Relaxed structures from a DFT study of interstitial F at the threading screw (c-type) dislocation in GaN (P63mc)

They can include metastable forms and reference structures, such as a clean host or a free molecule. Learned potentials proposed many of the starting structures, and made any amorphous part.

The defect in the dipole's cell (FGa336N336, charge -1), relaxed in r2SCAN:
673
Lattice="17.5781 -19.2567 2.5678 20.6375 19.2567 -2.5087 0 0 10.3674" pbc="T T T"
N 16.972 10.534 -1.358
N 15.391 13.305 -1.434
N 23.325 10.556 -1.299
N 24.906 13.328 -1.288
N 20.153 10.541 -1.25
N 18.568 13.297 -1.208
N 21.737 13.317 -1.166
N 20.137 16.078 -0.961
N 23.304 16.092 -0.993
Ga 13.753 8.706 -0.934
Ga 26.528 8.726 -0.87
Ga 15.348 11.466 -0.832
Ga 15.346 5.954 -0.667
Ga 24.934 5.977 -0.659
Ga 16.944 8.707 -0.697
Ga 23.337 8.722 -0.659
Ga 24.931 11.476 -0.725
Ga 20.142 8.711 -0.601
Ga 18.544 11.45 -0.633
Ga 21.739 11.465 -0.6
Ga 16.945 14.195 -0.6
Ga 18.544 5.964 -0.513
Ga 21.74 5.973 -0.507
Ga 20.136 14.208 -0.473
Ga 23.328 14.221 -0.51
Ga 16.955 3.217 -0.329
Ga 20.148 3.225 -0.277
Ga 23.336 3.238 -0.337
Ga 18.526 16.955 -0.268
N 4.244 3.238 -0.249
Ga 21.71 16.964 -0.23
Ga 12.197 0.468 0.02
Ga 15.384 0.473 -0.008
Ga 18.567 0.474 0.004
Ga 21.737 0.482 0.012
Ga 24.88 0.508 -0.011
N 7.492 3.229 0.058
N 32.841 3.369 0.062
N 9.262 0.392 0.234
Ga 2.625 2.286 0.233
Ga 23.377 -2.268 0.372
Ga 5.824 2.287 0.353
Ga 34.417 2.276 0.405
Ga 13.825 -2.276 0.485
F 31.076 1.168 0.458
N 9.051 5.948 0.496
N 31.233 6.012 0.533
Ga 26.557 -2.248 0.588
N 29.483 3.394 0.731
N 10.62 8.701 0.681
Ga 24.974 -5.026 0.765
N 8.951 -3.141 0.782
N 10.738 3.215 0.804
N 29.653 8.756 0.764
N 7.436 -5.922 0.929
Ga 12.245 -5.016 0.917
Ga 10.635 -2.236 0.943
Ga 9.049 2.388 0.87
Ga 7.393 5.032 0.87
Ga 32.932 5.144 0.906
Ga 31.269 2.882 1.009
N 12.222 5.944 0.963
N 28.007 6.045 0.959
N 13.794 8.696 1.022
Ga 28.149 -5.013 1.15
N 31.382 -3.137 1.056
Ga 8.988 7.78 1.14
N 26.469 8.762 1.085
N 15.396 11.438 1.124
Ga 10.653 -7.764 1.158
N 24.898 11.507 1.23
N 5.82 -3.162 1.319
N 15.373 5.92 1.29
N 24.895 5.963 1.296
N 16.967 8.685 1.258
N 23.314 8.723 1.294
N 18.564 11.451 1.319
N 16.994 14.205 1.348
Ga 29.745 -7.779 1.414
Ga 9.066 -4.978 1.372
N 13.8 3.139 1.434
N 26.488 3.187 1.365
Ga 10.583 5.027 1.384
Ga 29.641 5.173 1.395
N 18.553 5.932 1.442
N 21.73 5.946 1.447
N 20.143 8.7 1.352
N 21.732 11.477 1.353
N 23.316 14.256 1.444
Ga 7.481 -7.767 1.513
N 34.555 -3.192 1.49
Ga 29.748 -2.188 1.493
Ga 12.166 7.79 1.523
N 20.151 14.232 1.479
Ga 31.335 -5.001 1.599
N 16.972 3.167 1.628
N 23.331 3.185 1.62
Ga 28.093 7.857 1.58
Ga 13.76 10.542 1.621
N 7.162 -0.368 1.665
N 28.238 0.39 1.705
N 20.153 3.18 1.679
Ga 26.518 10.586 1.732
N 18.573 16.996 1.682
N 21.726 17.003 1.723
Ga 5.881 -5.028 1.791
N 1.02 -0.408 1.848
N 4.163 -0.389 1.806
N 32.868 -0.374 1.809
Ga 26.517 5.065 1.845
Ga 15.348 7.786 1.826
Ga 15.37 13.261 1.804
Ga 7.399 -2.249 1.893
N 36.061 -0.408 1.894
N 15.412 0.399 1.948
Ga 28.136 2.331 1.881
Ga 13.752 5.032 1.861
Ga 24.928 7.816 1.863
Ga 16.951 10.529 1.874
Ga 23.336 10.561 1.931
Ga 24.931 13.326 1.942
N 12.25 0.294 1.976
N 18.585 0.421 1.96
N 21.768 0.427 1.969
N 24.962 0.421 1.95
Ga 18.545 7.791 1.99
Ga 21.74 7.802 2.003
Ga 20.146 10.541 1.98
Ga 18.554 13.277 2.019
Ga 32.914 -2.296 2.078
N 29.493 -0.299 2.083
Ga 12.229 2.224 2.051
Ga 16.95 5.045 2.092
Ga 23.336 5.059 2.093
Ga 21.739 13.3 2.063
Ga 4.253 -2.278 2.189
N 2.614 2.351 2.189
Ga 20.145 5.052 2.162
Ga 23.327 16.059 2.235
N 15.379 -16.027 2.328
N 18.601 -16.025 2.256
N 17.015 -2.332 2.279
N 20.203 -2.323 2.257
N 23.403 -2.323 2.33
Ga 8.804 0.348 2.309
Ga 15.381 2.293 2.315
Ga 24.942 2.317 2.291
N 5.802 2.381 2.303
Ga 20.136 16.039 2.266
N 13.837 -2.354 2.437
Ga 18.564 2.303 2.395
Ga 21.753 2.309 2.397
N 34.415 2.359 2.365
N 17.004 -13.286 2.515
N 20.21 -13.287 2.514
N 18.612 -5.066 2.484
N 21.807 -5.065 2.525
Ga 31.302 0.593 2.516
N 18.609 -10.547 2.612
N 17.016 -7.802 2.635
N 20.211 -7.807 2.615
N 15.42 -5.072 2.589
N 26.635 -2.341 2.565
Ga 2.595 0.46 2.588
Ga 5.714 0.475 2.585
N 23.422 -13.294 2.689
N 13.831 -13.228 2.675
N 21.812 -10.55 2.682
N 15.419 -10.528 2.697
N 23.409 -7.807 2.746
N 25.002 -5.058 2.72
Ga 17.005 -0.448 2.699
Ga 20.181 -0.443 2.7
Ga 23.368 -0.433 2.725
Ga 26.57 -0.429 2.725
Ga 34.46 0.437 2.651
Ga 37.642 0.448 2.659
Ga 17 -16.979 2.806
N 13.818 -7.802 2.808
Ga 13.845 -0.452 2.753
N 8.963 2.273 2.826
N 7.421 5.059 2.823
N 25.012 -10.56 2.908
N 12.208 -10.513 2.935
N 12.235 -5.081 2.869
N 10.681 -2.414 2.902
N 31.203 2.523 2.855
N 32.859 5.105 2.865
N 26.598 -7.812 3.017
Ga 18.615 -3.197 2.976
Ga 21.799 -3.191 3.006
Ga 4.196 3.209 2.977
Ga 15.423 -14.225 3.145
Ga 18.606 -14.225 3.066
Ga 21.79 -14.223 3.148
N 10.613 -7.757 3.115
N 28.198 -5.08 3.106
Ga 15.444 -3.202 3.069
Ga 10.717 -0.528 3.107
N 9.032 7.765 3.098
Ga 17.019 -11.469 3.248
Ga 20.201 -11.469 3.242
Ga 17.03 -5.953 3.207
Ga 20.207 -5.952 3.179
Ga 24.998 -3.171 3.166
Ga 18.615 -8.711 3.26
Ga 21.795 -8.71 3.319
Ga 23.389 -5.946 3.298
N 9.014 -4.982 3.333
Ga 7.375 3.18 3.27
N 10.629 4.972 3.346
N 29.621 5.09 3.347
Ga 23.382 -11.472 3.399
Ga 13.849 -11.426 3.413
Ga 15.439 -8.703 3.353
N 29.789 -7.801 3.373
Ga 13.856 -5.962 3.393
Ga 12.304 -3.231 3.37
N 29.937 -2.489 3.448
Ga 32.902 3.226 3.35
Ga 24.973 -8.718 3.525
N 7.434 -7.741 3.47
N 12.207 7.752 3.481
N 28.066 7.822 3.536
Ga 12.244 -8.684 3.589
Ga 26.558 -5.96 3.577
N 31.429 -5.086 3.565
N 13.796 10.528 3.577
Ga 10.654 -11.424 3.718
Ga 10.659 -5.921 3.738
N 5.849 -4.973 3.749
Ga 28.196 -3.243 3.654
Ga 8.98 5.927 3.72
N 26.491 10.576 3.687
Ga 28.156 -8.71 3.848
N 27.983 2.288 3.831
N 13.798 4.987 3.818
N 26.466 5.054 3.801
Ga 31.294 5.971 3.754
N 15.38 7.763 3.782
N 24.901 7.806 3.818
N 16.973 10.53 3.827
N 15.39 13.297 3.756
Ga 9.065 -8.674 3.923
N 7.433 -2.165 3.852
N 18.558 7.777 3.943
Ga 10.577 8.703 3.909
N 20.154 10.54 3.932
N 23.323 10.56 3.885
N 24.904 13.332 3.897
Ga 29.765 -5.958 3.989
Ga 9.082 -3.157 3.987
N 33.023 -2.281 4.022
N 12.243 2.181 3.996
Ga 10.566 3.142 3.997
Ga 29.65 3.249 3.968
N 16.968 5.013 4.047
N 23.31 5.039 4.047
N 21.734 7.79 3.956
Ga 29.705 8.735 3.994
N 18.574 13.29 3.969
N 21.737 13.317 4.017
N 4.262 -2.229 4.144
Ga 29.75 -0.694 4.107
N 20.142 5.027 4.116
Ga 7.481 -5.919 4.157
N 24.881 2.286 4.244
Ga 12.156 5.936 4.19
Ga 28.1 5.997 4.208
N 20.138 16.075 4.221
N 23.304 16.093 4.19
Ga 31.419 -3.304 4.34
N 15.383 2.25 4.269
N 18.559 2.267 4.35
Ga 13.753 8.705 4.25
Ga 26.519 8.741 4.319
N 21.729 2.277 4.351
Ga 15.35 11.46 4.36
Ga 5.899 -3.17 4.545
N 2.647 0.502 4.54
N 5.849 0.537 4.518
Ga 15.346 5.954 4.517
Ga 24.923 5.988 4.526
Ga 16.944 8.705 4.489
Ga 23.333 8.726 4.525
Ga 18.547 11.447 4.549
Ga 24.928 11.482 4.461
N 31.33 0.406 4.567
N 34.525 0.494 4.596
N 37.681 0.492 4.613
Ga 26.514 3.255 4.595
Ga 20.141 8.71 4.582
Ga 21.737 11.466 4.584
Ga 16.957 14.191 4.575
Ga 34.545 -3.243 4.694
N 13.775 -0.503 4.71
N 16.974 -0.487 4.654
N 20.152 -0.481 4.654
N 23.304 -0.48 4.676
N 26.382 -0.491 4.678
Ga 13.744 3.205 4.657
Ga 18.543 5.964 4.672
Ga 21.736 5.975 4.677
Ga 20.137 14.206 4.71
Ga 23.327 14.223 4.674
N 16.996 -16.916 4.763
Ga 23.329 3.241 4.848
N 18.593 -3.225 4.931
Ga 7.505 -0.399 4.904
Ga 27.999 0.498 4.893
N 4.246 3.237 4.934
Ga 16.954 3.217 4.855
Ga 20.146 3.226 4.907
Ga 18.527 16.944 4.921
N 18.601 -14.177 5.021
N 15.39 -3.226 5.026
N 21.791 -3.226 4.961
Ga 32.915 -0.52 4.981
Ga 4.257 -0.447 5.04
Ga 21.711 16.963 4.951
N 15.402 -14.178 5.101
N 21.797 -14.17 5.101
N 20.204 -5.967 5.133
N 24.99 -3.231 5.124
Ga 1.056 -0.463 5.077
Ga 36.087 -0.481 5.128
N 10.464 -0.4 5.088
N 17.004 -11.442 5.202
N 20.204 -11.442 5.195
N 18.606 -8.704 5.213
N 17.003 -5.963 5.161
Ga 12.197 0.469 5.204
Ga 15.384 0.473 5.176
Ga 18.566 0.474 5.188
Ga 21.735 0.483 5.197
Ga 24.877 0.508 5.172
N 7.493 3.229 5.241
N 15.406 -8.696 5.308
N 21.807 -8.711 5.272
N 13.797 -5.954 5.349
N 23.405 -5.974 5.254
N 12.168 -3.198 5.333
N 32.826 3.202 5.287
N 23.405 -11.456 5.352
N 13.81 -11.426 5.368
N 9.262 0.393 5.418
Ga 2.629 2.285 5.417
Ga 15.403 -16.066 5.543
Ga 18.592 -16.055 5.482
N 12.202 -8.688 5.545
N 25.005 -8.731 5.48
N 26.599 -5.982 5.533
Ga 17.005 -2.279 5.508
Ga 20.189 -2.277 5.485
Ga 5.825 2.287 5.537
N 28.198 -3.218 5.6
Ga 23.37 -2.268 5.553
Ga 34.476 2.236 5.596
Ga 17.011 -13.305 5.744
Ga 20.19 -13.3 5.743
N 10.612 -11.439 5.674
N 10.594 -5.925 5.698
Ga 18.609 -5.032 5.714
Ga 13.825 -2.276 5.669
N 9.051 5.945 5.68
N 31.242 5.966 5.708
Ga 18.607 -10.545 5.842
N 28.202 -8.728 5.806
Ga 20.202 -7.789 5.845
Ga 15.427 -5.031 5.82
Ga 21.792 -5.032 5.754
Ga 26.541 -2.255 5.763
Ga 13.847 -13.282 5.922
Ga 23.373 -13.307 5.915
Ga 15.431 -10.536 5.932
Ga 21.79 -10.548 5.911
N 9.024 -8.685 5.879
Ga 17.021 -7.785 5.868
N 29.802 -5.949 5.949
Ga 24.971 -5.029 5.945
Ga 31.279 2.152 5.891
N 29.637 3.182 5.917
N 10.62 8.698 5.865
N 29.665 8.733 5.949
Ga 13.837 -7.781 6.039
Ga 23.385 -7.793 5.974
N 8.951 -3.138 5.966
N 10.738 3.214 5.988
Ga 24.975 -10.562 6.135
N 7.435 -5.917 6.114
Ga 12.246 -5.014 6.101
Ga 10.636 -2.235 6.126
Ga 9.049 2.388 6.054
Ga 7.393 5.031 6.053
Ga 32.879 5.01 6.086
N 12.222 5.943 6.147
Ga 12.244 -10.529 6.166
Ga 26.561 -7.8 6.242
N 28.082 5.956 6.161
N 13.795 8.696 6.206
Ga 10.654 -7.759 6.343
Ga 28.135 -5.036 6.33
N 31.413 -3.161 6.263
Ga 8.987 7.777 6.323
N 26.495 8.729 6.274
N 15.395 11.442 6.312
N 16.968 8.683 6.443
N 24.91 11.495 6.415
N 5.82 -3.16 6.503
N 15.373 5.92 6.475
N 24.915 5.948 6.482
N 20.151 8.689 6.535
N 23.325 8.714 6.479
N 18.579 11.426 6.5
N 21.74 11.47 6.537
N 17.037 14.142 6.522
Ga 29.748 -7.778 6.604
Ga 9.066 -4.976 6.557
N 34.573 -3.207 6.636
Ga 29.686 -2.297 6.612
N 13.8 3.138 6.618
N 26.517 3.162 6.555
Ga 10.584 5.026 6.568
Ga 29.731 5.003 6.556
N 18.555 5.93 6.627
N 21.738 5.939 6.631
N 23.324 14.251 6.628
Ga 7.48 -7.761 6.698
Ga 12.166 7.79 6.706
N 20.164 14.224 6.664
Ga 31.342 -5.011 6.844
N 7.163 -0.367 6.85
N 16.972 3.167 6.812
N 23.339 3.179 6.805
Ga 28.124 7.799 6.759
Ga 13.759 10.545 6.804
N 32.969 -0.405 6.914
N 28.193 0.34 6.855
N 20.155 3.178 6.863
Ga 26.53 10.565 6.914
N 18.608 16.987 6.874
N 21.742 17.005 6.904
Ga 5.88 -5.025 6.975
N 1.028 -0.409 7.033
N 4.166 -0.388 6.99
Ga 13.753 5.031 7.045
Ga 26.541 5.041 7.028
Ga 15.348 7.786 7.01
Ga 24.939 7.803 7.048
Ga 15.366 13.285 6.976
Ga 7.4 -2.247 7.077
N 29.463 -0.357 7.142
N 36.082 -0.418 7.09
N 15.411 0.398 7.131
N 18.584 0.421 7.143
N 24.963 0.408 7.135
Ga 28.155 2.267 7.063
Ga 16.951 10.531 7.055
Ga 23.344 10.553 7.115
Ga 24.938 13.318 7.125
N 12.25 0.293 7.16
N 21.766 0.426 7.153
Ga 12.23 2.223 7.236
Ga 18.547 7.79 7.173
Ga 21.748 7.795 7.188
Ga 20.157 10.527 7.165
Ga 18.579 13.241 7.204
Ga 21.75 13.294 7.247
Ga 32.97 -2.306 7.291
Ga 16.951 5.044 7.276
Ga 20.149 5.05 7.346
Ga 23.346 5.053 7.278
N 18.609 -16.024 7.438
Ga 4.253 -2.277 7.372
N 20.195 -2.325 7.441
N 2.617 2.352 7.373
Ga 23.337 16.057 7.419
N 15.398 -16.029 7.502
N 17.011 -2.333 7.462
N 23.382 -2.327 7.511
Ga 8.806 0.349 7.493
Ga 15.381 2.292 7.499
Ga 24.95 2.304 7.474
N 5.803 2.382 7.487
Ga 20.163 16.035 7.451
N 13.836 -2.356 7.621
Ga 18.565 2.302 7.579
Ga 21.756 2.308 7.581
N 34.45 2.338 7.557
N 16.999 -13.29 7.699
N 20.208 -13.289 7.697
N 18.607 -5.069 7.668
N 21.796 -5.068 7.709
N 26.582 -2.366 7.738
N 18.605 -10.551 7.795
N 17.009 -7.81 7.821
N 20.205 -7.811 7.799
N 15.417 -5.075 7.773
Ga 31.351 0.296 7.779
Ga 34.474 0.422 7.843
Ga 37.652 0.447 7.844
Ga 2.598 0.461 7.773
Ga 5.715 0.476 7.77
N 13.795 -13.288 7.875
N 23.419 -13.299 7.872
N 21.808 -10.555 7.865
N 15.405 -10.548 7.885
N 23.401 -7.816 7.929
N 24.982 -5.074 7.901
Ga 13.845 -0.454 7.938
Ga 26.561 -0.455 7.929
Ga 17.004 -0.449 7.883
Ga 20.179 -0.444 7.884
Ga 23.364 -0.437 7.907
Ga 17.014 -16.981 7.988
N 13.814 -7.81 7.992
N 31.254 2.218 7.968
N 8.964 2.274 8.011
N 7.421 5.06 8.007
N 32.842 5.054 8.034
N 25.006 -10.574 8.09
N 12.204 -10.532 8.121
N 12.234 -5.085 8.053
N 10.682 -2.416 8.086
N 26.578 -7.849 8.196
Ga 18.609 -3.199 8.161
Ga 21.786 -3.194 8.19
Ga 4.198 3.21 8.161
Ga 15.419 -14.236 8.332
Ga 18.604 -14.226 8.25
Ga 21.788 -14.226 8.332
N 10.614 -7.766 8.3
N 28.137 -5.174 8.279
Ga 15.442 -3.205 8.254
Ga 24.96 -3.187 8.349
Ga 10.717 -0.529 8.292
N 9.031 7.765 8.281
Ga 17.015 -11.474 8.433
Ga 20.197 -11.471 8.426
Ga 18.61 -8.715 8.444
Ga 17.025 -5.958 8.392
Ga 20.2 -5.955 8.363
Ga 15.431 -8.717 8.538
Ga 21.789 -8.715 8.503
Ga 23.373 -5.956 8.482
N 9.015 -4.986 8.517
N 29.734 -2.72 8.475
Ga 7.375 3.18 8.454
Ga 32.846 3.155 8.453
N 10.629 4.972 8.53
N 29.659 4.989 8.516
Ga 13.83 -11.468 8.596
Ga 23.377 -11.479 8.582
N 29.789 -7.799 8.559
Ga 13.854 -5.969 8.577
Ga 12.303 -3.234 8.554
Ga 24.959 -8.738 8.711
N 7.441 -7.752 8.654
N 12.207 7.753 8.665
N 28.08 7.788 8.713
Ga 12.242 -8.7 8.773
Ga 26.514 -6.012 8.769
N 31.423 -5.049 8.783
Ga 28.06 -3.356 8.837
N 13.795 10.528 8.761
Ga 10.657 -11.468 8.9
Ga 10.659 -5.928 8.922
N 5.854 -4.977 8.932
Ga 8.98 5.927 8.904
Ga 31.293 5.938 8.933
N 26.497 10.564 8.868
Ga 28.156 -8.712 9.03
N 7.435 -2.167 9.035
N 28.002 2.221 9.029
N 13.798 4.987 9.002
N 26.478 5.026 8.982
N 15.38 7.764 8.966
N 24.907 7.795 9.001
Ga 9.069 -8.692 9.106
Ga 29.527 -0.928 9.11
Ga 29.686 3.136 9.146
N 18.558 7.778 9.127
N 21.736 7.788 9.14
Ga 10.576 8.703 9.091
Ga 29.764 -5.942 9.169
Ga 9.083 -3.16 9.171
N 33.194 -2.429 9.201
N 12.243 2.181 9.18
Ga 10.566 3.142 9.181
N 16.969 5.013 9.23
N 23.315 5.035 9.23
Ga 29.706 8.722 9.174
Ga 7.484 -5.927 9.341
N 4.268 -2.229 9.327
N 31.334 -0.749 9.293
N 20.145 5.027 9.3
Ga 31.391 -3.111 9.45
N 24.887 2.279 9.425
Ga 12.156 5.937 9.374
Ga 28.121 5.955 9.371
N 15.384 2.25 9.453
N 18.561 2.267 9.534
N 21.733 2.276 9.535
Ga 5.903 -3.173 9.728
N 2.641 0.503 9.725
N 5.848 0.537 9.702
N 16.975 -0.487 9.838
N 20.154 -0.481 9.838
N 34.45 0.492 9.806
N 37.662 0.493 9.799
Ga 13.744 3.205 9.84
Ga 26.532 3.23 9.776
N 17.004 -16.917 9.947
Ga 34.634 -3.332 9.901
N 13.775 -0.503 9.894
N 23.307 -0.482 9.859
N 26.394 -0.486 9.89
N 18.594 -3.225 10.116
N 21.795 -3.226 10.147
Ga 7.504 -0.4 10.088
Ga 28.053 0.463 10.108
N 18.601 -14.177 10.205
N 15.391 -3.227 10.21
Ga 32.902 -0.61 10.199
Ga 4.254 -0.447 10.223
N 15.405 -14.184 10.287
N 21.798 -14.169 10.285
N 17.002 -5.965 10.345
N 20.205 -5.967 10.317
N 25 -3.23 10.312
Ga 1.047 -0.461 10.26
Ga 36.06 -0.48 10.304
N 10.464 -0.4 10.272
N 17.004 -11.443 10.386
N 20.204 -11.442 10.379
N 18.606 -8.705 10.397
N 23.407 -5.973 10.439
N 23.405 -11.456 10.537
N 13.803 -11.443 10.548
N 15.404 -8.702 10.491
N 21.807 -8.711 10.457
N 13.796 -5.958 10.533
N 12.168 -3.2 10.517
Ga 15.41 -16.069 10.736
Ga 18.595 -16.055 10.667
N 12.201 -8.697 10.729
N 25.006 -8.73 10.667
N 26.601 -5.979 10.728
Ga 17.006 -2.279 10.692
Ga 20.192 -2.277 10.669
N 28.223 -3.196 10.814
Ga 17.01 -13.305 10.928
Ga 20.191 -13.299 10.927
N 10.612 -11.466 10.858
N 10.594 -5.929 10.882
Ga 18.609 -5.032 10.898
Ga 21.794 -5.032 10.939
Ga 18.606 -10.546 11.026
N 28.2 -8.73 10.989
Ga 20.202 -7.789 11.029
Ga 15.427 -5.032 11.003
Ga 13.83 -13.308 11.085
Ga 23.374 -13.306 11.1
Ga 15.425 -10.545 11.111
Ga 21.79 -10.547 11.095
N 9.025 -8.696 11.062
Ga 17.019 -7.788 11.05
N 29.795 -5.955 11.131
Ga 13.835 -7.785 11.222
Ga 23.386 -7.792 11.159
Ga 24.976 -10.561 11.32
Ga 12.241 -10.541 11.345
Ga 26.564 -7.795 11.43
